Relaxed structures: Pa-3 SrN2O6(100) on F-43m GaP(100)

1 cell of SrN2O6(100) on 4 of GaP(100), with [010] along [01-1]; the film is strained by +0.0% and +0.0% in the plane and +0.2% along its normal. The learned potential PET-MAD placed the film on the substrate, for up to three pairs of terminations. DFT then relaxed up to 6 Å on each side of the interface, with the rest of the substrate held and the rest of the film rigid, and the same atoms of each slab alone.

The interface (Ga28N20O60P28Sr10), relaxed in r2SCAN+rVV10:
146
Lattice="0 7.6854 0 -7.6854 0 0 0 0 53.76" pbc="T T F"
P -1.919 3.831 7.222
P -5.761 7.674 7.222
Ga -4.31 -0.001 8.92
Ga -3.376 3.841 8.915
Ga -0.467 3.842 8.92
Ga -7.219 7.684 8.915
P -7.683 1.92 10.197
P -3.843 1.922 10.197
P -3.841 5.763 10.197
P 0 5.765 10.197
Ga -5.763 1.947 11.578
Ga -1.92 1.894 11.576
Ga -5.763 5.737 11.576
Ga -1.92 5.79 11.578
P -5.765 3.842 12.947
P -1.922 3.842 12.92
P -5.765 7.684 12.92
P -1.922 7.685 12.947
Ga -3.843 0 14.286
Ga 0 0 14.286
Ga -3.843 3.843 14.286
Ga 0 3.843 14.286
P -3.843 1.921 15.645
P 0 1.921 15.645
P -3.843 5.764 15.645
P 0 5.764 15.645
Ga -5.764 1.921 17.003
Ga -1.921 1.921 17.003
Ga -5.764 5.764 17.003
Ga -1.921 5.764 17.003
P -5.764 0 18.362
P -1.921 0 18.362
P -5.764 3.843 18.362
P -1.921 3.843 18.362
Ga -3.843 0 19.72
Ga 0 0 19.72
Ga -3.843 3.843 19.72
Ga 0 3.843 19.72
P -7.647 1.927 21.087
P -3.827 1.918 21.083
P -3.877 5.771 21.083
P -0.011 5.761 21.084
Ga -1.895 1.954 22.419
Ga -1.946 5.795 22.418
Ga -5.723 1.887 22.471
Ga -5.799 5.728 22.471
P -1.933 0.04 23.769
P -1.904 3.884 23.77
P -5.698 3.801 23.866
P -5.827 7.644 23.864
Ga -7.676 3.586 25.104
Ga -3.848 7.429 25.103
Ga -0.08 0.365 25.199
Ga -3.759 4.209 25.197
O -4.967 1.078 26.63
P -0.613 2.057 26.597
O -6.566 4.924 26.631
P -3.235 5.9 26.599
O -3.927 2.97 27.017
O -7.612 6.812 27.017
N -4.704 2.023 27.382
N -6.838 5.867 27.385
O -5.22 2.107 28.53
O -6.323 5.953 28.532
Sr -7.596 0.705 29.162
Sr -3.955 4.548 29.161
O -1.848 2.891 29.36
O -2.02 6.736 29.354
N -1.264 3.363 30.352
N -2.605 7.211 30.35
O -0.199 2.842 30.765
O -3.671 6.687 30.766
O -2.135 0.526 30.942
O -1.734 4.364 30.942
O -5.987 0.536 31.252
O -4.108 2.771 31.268
O -5.567 4.378 31.251
O -7.444 6.614 31.27
N -5.094 3.344 31.783
N -6.465 7.192 31.789
O -5.61 2.89 32.828
O -5.946 6.735 32.83
Sr -3.856 0.72 32.99
Sr -0.013 4.563 32.99
O -1.756 2.395 33.161
O -2.112 6.238 33.161
N -1.208 1.916 34.189
N -2.661 5.759 34.189
O -1.689 0.89 34.738
O -0.182 2.466 34.669
O -2.18 4.733 34.738
O -3.688 6.308 34.67
O -5.532 0.889 35.092
O -6.023 4.733 35.092
O -4.024 2.466 35.161
O -7.529 6.308 35.161
N -5.051 1.916 35.641
N -6.503 5.759 35.642
O -5.599 2.395 36.669
O -5.955 6.238 36.67
Sr -0.013 0.72 36.84
Sr -3.856 4.563 36.84
O -1.756 2.888 37.011
O -2.113 6.731 37.011
N -1.209 3.367 38.039
N -2.66 7.21 38.039
O -0.182 2.818 38.52
O -3.687 6.66 38.52
O -2.18 0.551 38.589
O -1.689 4.393 38.589
O -6.023 0.55 38.943
O -5.532 4.394 38.943
O -4.024 2.818 39.012
O -7.53 6.661 39.011
N -5.051 3.368 39.492
N -6.503 7.21 39.492
O -5.598 2.889 40.52
O -5.955 6.731 40.52
Sr -3.856 0.72 40.691
Sr -0.013 4.563 40.691
O -1.756 2.395 40.861
O -2.112 6.238 40.861
N -1.219 1.907 41.88
N -2.651 5.747 41.879
O -1.703 0.885 42.418
O -0.199 2.439 42.37
O -2.17 4.723 42.407
O -3.665 6.286 42.366
O -5.526 0.864 42.896
O -4.078 2.467 42.878
O -6.039 4.699 42.898
O -7.48 6.309 42.875
N -5.013 1.867 43.442
N -6.544 5.707 43.441
Sr -0.079 0.724 44.526
O -5.452 2.273 44.545
Sr -3.784 4.568 44.522
O -6.105 6.114 44.544
O -1.909 2.659 44.764
O -1.954 6.499 44.761
N -1.412 3.142 45.846
N -2.453 6.981 45.842
O -0.306 2.736 46.222
O -3.567 6.583 46.212
O -1.799 0.149 46.456
O -2.062 3.998 46.455
